Relaxed structures: Fm-3m TaN(100) on Aem2 Ta3S2(010)

9 cells of TaN(100) on 2 of Ta3S2(010), with [02-1] along [101]; the film is strained by +1.9% and −4.9% in the plane and +1.0% along its normal. The learned potential PET-MAD placed the film on the substrate, for up to three pairs of terminations. DFT then relaxed up to 6 Å on each side of the interface, with the rest of the substrate held and the rest of the film rigid, and the same atoms of each slab alone.

The interface (54 N, 32 S and 102 Ta atoms), relaxed in r2SCAN+rVV10:
188
Lattice="5.6194 7.4763 0 -5.6194 7.4763 0 0 0 43.2" pbc="T T F"
S 0.596 6.31 6.726
S -2.211 8.636 6.727
S 3.408 8.636 6.727
S 0.596 13.786 6.726
S 0.696 3.051 8.013
S -2.116 4.421 8.011
Ta -1.421 6.739 8.04
Ta 4.198 6.739 8.04
Ta -4.231 8.211 8.039
Ta 1.389 8.211 8.039
S 0.696 10.528 8.013
S -2.116 11.898 8.011
Ta -1.424 2.107 8.946
Ta 1.388 5.37 8.946
Ta -1.424 9.583 8.946
Ta 1.388 12.846 8.946
Ta 1.304 2.588 10.369
Ta -1.508 4.886 10.369
Ta -0.05 7.438 10.416
Ta 5.569 7.438 10.416
Ta -2.86 7.513 10.419
Ta 2.759 7.513 10.419
Ta 1.303 10.064 10.369
Ta -1.508 12.363 10.369
Ta -1.373 2.099 11.814
Ta 1.437 5.378 11.814
Ta -1.373 9.575 11.814
Ta 1.437 12.854 11.814
S 0.707 3.11 12.686
S -2.103 4.367 12.686
S 0.707 10.586 12.686
S -2.103 11.843 12.686
Ta -1.411 6.695 12.828
Ta 4.208 6.694 12.828
Ta -4.221 8.258 12.828
Ta 1.398 8.258 12.828
S 0.696 6.187 13.989
S -2.114 8.766 13.989
S 3.506 8.766 13.989
S 0.696 13.663 13.989
S 0.696 1.29 15.383
S -2.114 6.187 15.383
S 3.506 6.187 15.383
S 0.696 8.766 15.383
Ta -4.221 6.695 16.544
Ta 1.398 6.695 16.544
Ta -1.411 8.258 16.544
Ta 4.208 8.258 16.544
S -2.103 3.11 16.686
S 0.707 4.367 16.686
S -2.103 10.586 16.686
S 0.707 11.843 16.686
Ta 1.437 2.099 17.558
Ta -1.373 5.378 17.558
Ta 1.437 9.575 17.558
Ta -1.373 12.854 17.558
Ta -0.013 0.039 18.953
Ta -1.514 2.601 19.015
Ta 1.281 4.878 19.024
Ta -2.814 7.437 18.972
Ta 2.795 7.433 18.95
Ta -0.019 7.515 18.965
Ta -1.515 10.081 19.023
Ta 1.292 12.36 19.011
Ta 1.419 2.108 20.438
Ta 1.403 9.597 20.406
Ta -1.41 12.817 20.422
Ta -1.41 5.361 20.469
Ta -4.247 6.684 21.313
Ta 1.383 6.704 21.319
Ta 4.173 8.251 21.294
S -2.139 3.088 21.419
S 0.674 4.387 21.434
Ta -1.387 8.202 21.371
S -2.126 10.533 21.43
S 0.663 11.856 21.411
S 0.577 1.101 22.61
S 3.445 6.344 22.605
S 0.757 8.658 22.62
S -2.277 6.292 22.698
N 2.052 11.167 24.813
N 0.736 2.92 24.905
N 3.316 4.515 24.903
N 3.732 8.685 24.861
N -0.654 9.635 24.89
N 0.216 13.677 24.904
N -3.092 7.935 25.046
Ta 0.362 0.834 25.136
N -1.009 5.333 25.131
Ta -3.193 5.798 25.143
Ta 3.606 6.584 25.117
N 1.348 7.01 25.051
Ta 1.485 9.102 25.092
Ta -1.442 3.224 25.209
Ta -0.904 7.51 25.189
Ta -2.733 10.004 25.206
Ta -0.08 11.635 25.199
Ta 1.139 4.941 25.261
Ta 3.876 8.734 27.111
Ta -0.485 9.48 27.132
Ta 1.945 11.233 27.121
Ta -0.048 13.742 27.138
Ta 0.717 2.89 27.168
Ta 3.109 4.59 27.164
Ta -1.345 5.423 27.231
Ta 1.384 7.055 27.212
Ta -2.923 7.819 27.203
N -2.673 9.932 27.349
N -0.284 11.611 27.338
N 0.482 0.805 27.426
N -1.464 3.335 27.394
N 0.895 5.005 27.42
N -3.513 5.829 27.449
N 1.719 9.135 27.404
N 3.487 6.671 27.481
N -0.747 7.413 27.459
N 0.763 2.884 29.404
N 3.242 4.547 29.398
N -1.137 5.379 29.446
N 1.393 7.044 29.442
N -2.981 7.87 29.429
N 3.891 8.698 29.389
N -0.488 9.531 29.384
N 1.996 11.19 29.382
N 0.11 13.683 29.392
Ta 0.473 0.805 29.708
Ta -1.405 3.291 29.719
Ta 1.073 4.962 29.717
Ta -3.318 5.785 29.71
Ta 3.591 6.621 29.731
Ta -0.767 7.45 29.727
Ta 1.732 9.118 29.712
Ta -2.641 9.941 29.725
Ta -0.16 11.598 29.711
Ta 0.385 3.014 31.684
Ta 2.883 4.675 31.684
Ta -1.488 5.506 31.684
Ta 1.01 7.167 31.684
Ta -3.361 7.998 31.684
Ta 3.507 8.829 31.684
Ta -0.864 9.659 31.684
Ta 1.634 11.321 31.684
Ta -0.239 13.813 31.684
N 0.06 0.939 31.921
N -1.813 3.431 31.921
N 0.684 5.093 31.921
N -3.686 5.923 31.921
N 3.182 6.754 31.921
N -1.189 7.585 31.921
N 1.309 9.246 31.921
N -3.062 10.077 31.921
N -0.564 11.738 31.921
N 0.446 2.993 33.917
N 2.943 4.655 33.917
N -1.427 5.485 33.917
N 1.07 7.147 33.917
N -3.3 7.978 33.917
N 3.568 8.808 33.917
N -0.803 9.639 33.917
N 1.695 11.3 33.917
N -0.178 13.792 33.917
Ta 0.135 0.917 34.182
Ta -1.738 3.409 34.182
Ta 0.76 5.071 34.182
Ta -3.611 5.902 34.182
Ta 3.257 6.732 34.182
Ta -1.113 7.563 34.182
Ta 1.384 9.224 34.182
Ta -2.986 10.055 34.182
Ta -0.489 11.716 34.182
Ta 0.395 3.015 36.112
Ta 2.892 4.677 36.112
Ta -1.478 5.508 36.112
Ta 1.019 7.169 36.112
Ta -3.351 8 36.112
Ta 3.517 8.83 36.112
Ta -0.854 9.661 36.112
Ta 1.644 11.322 36.112
Ta -0.229 13.815 36.112
N 0.081 0.939 36.486
N -1.792 3.432 36.486
N 0.705 5.093 36.486
N -3.666 5.924 36.486
N 3.203 6.754 36.486
N -1.168 7.585 36.486
N 1.329 9.246 36.486
N -3.041 10.077 36.486
N -0.544 11.739 36.486

The strained slab of Fm-3m TaN(100) alone (54 N and 54 Ta atoms), relaxed in r2SCAN+rVV10:
108
Lattice="5.6194 7.4763 0 -5.6194 7.4763 0 0 0 25.6" pbc="T T F"
N 0.961 2.708 7.002
N -0.913 5.201 6.998
N 1.589 6.856 7
N -2.781 7.693 6.988
N 4.084 8.522 6.994
N -0.284 9.352 6.988
N 2.213 11.014 6.98
N -2.154 11.843 6.993
N 0.34 13.508 6.981
Ta -1.223 3.126 7.397
Ta 1.305 4.777 7.401
Ta -3.087 5.617 7.396
Ta 3.799 6.444 7.396
Ta -0.584 7.273 7.398
Ta -4.937 8.105 7.396
Ta 1.919 8.932 7.397
Ta -2.446 9.767 7.4
Ta 0.062 11.425 7.391
Ta 0.787 2.76 9.324
Ta 3.291 4.423 9.322
Ta -1.066 5.25 9.325
Ta 1.411 6.914 9.325
Ta -2.952 7.743 9.324
Ta 3.924 8.573 9.322
Ta -0.449 9.406 9.32
Ta 2.048 11.063 9.322
Ta 0.175 13.557 9.318
N 0.481 0.687 9.566
N -1.396 3.18 9.569
N 1.107 4.84 9.571
N -3.259 5.669 9.565
N 3.599 6.503 9.564
N -0.775 7.336 9.568
N 1.735 8.992 9.566
N -2.644 9.826 9.568
N -0.144 11.488 9.56
N 0.87 2.741 11.546
N -0.999 5.232 11.547
N 1.495 6.894 11.546
N -2.875 7.725 11.546
N 3.995 8.555 11.547
N -0.377 9.387 11.544
N 2.119 11.047 11.543
N -2.249 11.878 11.547
N 0.245 13.541 11.541
Ta -1.286 3.151 11.859
Ta 1.21 4.813 11.859
Ta -3.161 5.642 11.858
Ta 3.71 6.474 11.858
Ta -0.662 7.305 11.858
Ta -5.035 8.136 11.858
Ta 1.833 8.965 11.858
Ta -2.535 9.796 11.858
Ta -0.039 11.459 11.858
Ta 0.508 2.867 13.82
Ta 3.006 4.528 13.82
Ta -1.365 5.359 13.82
Ta 1.132 7.02 13.82
Ta -3.238 7.851 13.82
Ta 3.63 8.682 13.82
Ta -0.741 9.512 13.82
Ta 1.757 11.174 13.82
Ta -0.116 13.666 13.82
N 0.183 0.792 14.057
N -1.69 3.284 14.057
N 0.807 4.946 14.057
N -3.563 5.776 14.057
N 3.305 6.607 14.057
N -1.066 7.438 14.057
N 1.432 9.099 14.057
N -2.939 9.93 14.057
N -0.441 11.591 14.057
N 0.569 2.846 16.053
N 3.066 4.508 16.053
N -1.304 5.339 16.053
N 1.193 7 16.053
N -3.177 7.831 16.053
N 3.691 8.661 16.053
N -0.68 9.492 16.053
N 1.818 11.153 16.053
N -0.055 13.646 16.053
Ta 0.258 0.77 16.318
Ta -1.615 3.263 16.318
Ta 0.883 4.924 16.318
Ta -3.488 5.755 16.318
Ta 3.38 6.585 16.318
Ta -0.99 7.416 16.318
Ta 1.507 9.077 16.318
Ta -2.864 9.908 16.318
Ta -0.366 11.569 16.318
Ta 0.518 2.869 18.248
Ta 3.015 4.53 18.248
Ta -1.355 5.361 18.248
Ta 1.142 7.022 18.248
Ta -3.228 7.853 18.248
Ta 3.64 8.683 18.248
Ta -0.731 9.514 18.248
Ta 1.767 11.176 18.248
Ta -0.107 13.668 18.248
N 0.204 0.793 18.622
N -1.67 3.285 18.622
N 0.828 4.946 18.622
N -3.543 5.777 18.622
N 3.325 6.607 18.622
N -1.045 7.438 18.622
N 1.452 9.1 18.622
N -2.918 9.93 18.622
N -0.421 11.592 18.622
